Relaxed crystal structures

Sr2Cu(OH)6 (P21/c), relaxed in r2SCAN:
{"group": "P2_1/c", "cell": {"a": 5.748, "b": 6.199, "c": 9.669, "beta": 124.32}, "sites": [["Sr", "4e", 0.2886, 0.0759, 0.7485], ["Cu", "2a", 0, 0, 0], ["O", "4e", 0.127, 0.0329, 0.2349], ["O", "4e", 0.1984, 0.7246, 0.0462], ["O", "4e", 0.4433, 0.2374, 0.0647], ["H", "4e", 0.2707, 0.5777, 0.7998], ["H", "4e", 0.2867, 0.7262, -0.0155], ["H", "4e", 0.3176, 0.1651, 0.4747]]}

NaSrCu2F7 (C2/c), relaxed in r2SCAN:
{"group": "I2/a", "cell": {"a": 7.386, "b": 10.564, "c": 7.446, "beta": 91.38}, "sites": [["Na", "4b", 0, 0.5, 0], ["Sr", "4c", 0.25, 0.75, 0.25], ["Cu", "4a", 0, 0, 0], ["Cu", "4d", 0.25, 0.25, 0.25], ["F", "4e", 0.25, 0.9152, 0], ["F", "4e", 0.25, 0.315, 0], ["F", "4e", 0.25, 0.6136, 0], ["F", "8f", 0.0472, 0.1444, 0.2033], ["F", "8f", 0.0353, 0.1049, 0.7997]]}

NaSrCu2F7 (C2/c), relaxed in r2SCAN:
{"group": "I2/a", "cell": {"a": 10.622, "b": 7.255, "c": 7.482, "beta": 87.01}, "sites": [["Na", "4a", 0, 0, 0], ["Sr", "4c", 0.25, 0.75, 0.25], ["Cu", "4b", 0, 0.5, 0], ["Cu", "4d", 0.25, 0.25, 0.25], ["F", "4e", 0.25, 0.1611, 0], ["F", "8f", 0.0995, 0.7402, 0.0102], ["F", "8f", 0.1376, 0.4467, 0.2153], ["F", "8f", 0.1019, 0.4611, 0.791]]}

SrCuF5 (C2/c), relaxed in HSE06:
{"group": "C2/c", "cell": {"a": 9.245, "b": 6.666, "c": 7.707, "beta": 114.7}, "sites": [["Sr", "4e", 0, 0.5452, 0.25], ["Cu", "4a", 0, 0, 0], ["F", "4e", 0, 0.9433, 0.25], ["F", "8f", -0.0112, 0.2795, 0.0253], ["F", "8f", 0.2184, 1.0179, 0.1112]]}

LiSrCu2F7 (P1), relaxed in r2SCAN:
{"group": "P1", "cell": {"a": 7.159, "b": 7.164, "c": 7.316, "alpha": 62.35, "beta": 62.6, "gamma": 61.33}, "sites": [["Li", "1a", 0, 0, 0], ["Li", "1a", 0.4205, 0.5139, 0.0003], ["Sr", "1a", 0.4717, 0.0145, 0.4877], ["Sr", "1a", 0.4915, 0.0097, 0.9788], ["Cu", "1a", 0.4947, 0.5155, 0.4766], ["Cu", "1a", 0.9823, 0.0216, 0.467], ["Cu", "1a", 0.9872, 0.5292, 0.974], ["Cu", "1a", 0.9911, 0.526, 0.4746], ["F", "1a", 0.0394, 0.1598, 0.593], ["F", "1a", 0.0818, 0.2219, 0.0219], ["F", "1a", 0.1128, 0.4766, 0.1946], ["F", "1a", 0.2897, 0.4111, 0.4811], ["F", "1a", 0.2944, 0.8877, 0.3675], ["F", "1a", 0.3361, 0.8424, 0.8812], ["F", "1a", 0.3716, 0.4645, 0.7794], ["F", "1a", 0.5802, 0.2006, 0.1071], ["F", "1a", 0.6161, 0.5747, 0.1744], ["F", "1a", 0.67, 0.1356, 0.5877], ["F", "1a", 0.6917, 0.628, 0.473], ["F", "1a", 0.8821, 0.6046, 0.7332], ["F", "1a", 0.8955, 0.8349, 0.9327], ["F", "1a", 0.9271, 0.8984, 0.323]]}

SrCuCrF7 (C2/c), relaxed in r2SCAN:
{"group": "I2/a", "cell": {"a": 10.157, "b": 7.227, "c": 7.62, "beta": 88}, "sites": [["Sr", "4c", 0.25, 0.75, 0.25], ["Cu", "4b", 0, 0.5, 0], ["Cr", "4d", 0.25, 0.25, 0.25], ["F", "4e", 0.25, 0.1908, 0], ["F", "8f", 0.0979, 0.7227, 0.0045], ["F", "8f", 0.1274, 0.4412, 0.2203], ["F", "8f", 0.1209, 0.4368, 0.793]]}

SrCuFeF7 (C2/c), relaxed in r2SCAN:
{"group": "I2/a", "cell": {"a": 10.191, "b": 7.26, "c": 7.727, "beta": 87.02}, "sites": [["Sr", "4c", 0.25, 0.75, 0.25], ["Cu", "4b", 0, 0.5, 0], ["Fe", "4d", 0.25, 0.25, 0.25], ["F", "4e", 0.25, 0.1912, 0], ["F", "8f", 0.1, 0.7211, 0.0071], ["F", "8f", 0.1292, 0.4428, 0.2231], ["F", "8f", 0.1172, 0.4378, 0.7997]]}

SrCuCrF7 (C2/c), relaxed in r2SCAN:
{"group": "C2/c", "cell": {"a": 12.946, "b": 7.231, "c": 7.624, "beta": 128.4}, "sites": [["Cr", "4a", 0, 0, 0], ["Sr", "4b", 0, 0.5, 0], ["Cu", "4d", 0.25, 0.25, 0.5], ["F", "4e", 0, 0.9434, 0.25], ["F", "8f", 0.848, 0.4723, 0.0927], ["F", "8f", 0.8777, 0.1917, 0.9053], ["F", "8f", 0.8704, 0.1867, 0.3267]]}

SrCuMnF7 (C2/c), relaxed in r2SCAN:
{"group": "C2/c", "cell": {"a": 13.229, "b": 7.235, "c": 7.787, "beta": 129.71}, "sites": [["Mn", "4a", 0, 0, 0], ["Sr", "4b", 0, 0.5, 0], ["Cu", "4d", 0.25, 0.25, 0.5], ["F", "4e", 0, 0.9438, 0.25], ["F", "8f", 0.8526, 0.47, 0.0909], ["F", "8f", 0.8823, 0.1846, 0.9043], ["F", "8f", 0.865, 0.1921, 0.3145]]}

SrCuCrF7 (C2/c), relaxed in HSE06:
{"group": "C2/c", "cell": {"a": 13.091, "b": 7.304, "c": 7.636, "beta": 128.42}, "sites": [["Cr", "4a", 0, 0, 0], ["Sr", "4b", 0, 0.5, 0], ["Cu", "4d", 0.25, 0.25, 0.5], ["F", "4e", 0, 0.9443, 0.25], ["F", "8f", 0.8507, 0.4684, 0.0951], ["F", "8f", 0.8812, 0.1914, 0.9079], ["F", "8f", 0.87, 0.183, 0.3234]]}

SrCuCoF7 (C2/c), relaxed in r2SCAN:
{"group": "C2/c", "cell": {"a": 13.095, "b": 7.199, "c": 7.688, "beta": 129.15}, "sites": [["Co", "4a", 0, 0, 0], ["Sr", "4b", 0, 0.5, 0], ["Cu", "4d", 0.25, 0.25, 0.5], ["F", "4e", 0, 0.933, 0.25], ["F", "8f", 0.8499, 0.4739, 0.0898], ["F", "8f", 0.8801, 0.1849, 0.9102], ["F", "8f", 0.8668, 0.1912, 0.3143]]}

SrCuCoF7 (C2/c), relaxed in HSE06:
{"group": "C2/c", "cell": {"a": 13.36, "b": 7.278, "c": 7.738, "beta": 129.62}, "sites": [["Co", "4a", 0, 0, 0], ["Sr", "4b", 0, 0.5, 0], ["Cu", "4d", 0.25, 0.25, 0.5], ["F", "4e", 0, 0.9449, 0.25], ["F", "8f", 0.8536, 0.4669, 0.0915], ["F", "8f", 0.8834, 0.1847, 0.904], ["F", "8f", 0.8672, 0.189, 0.3161]]}
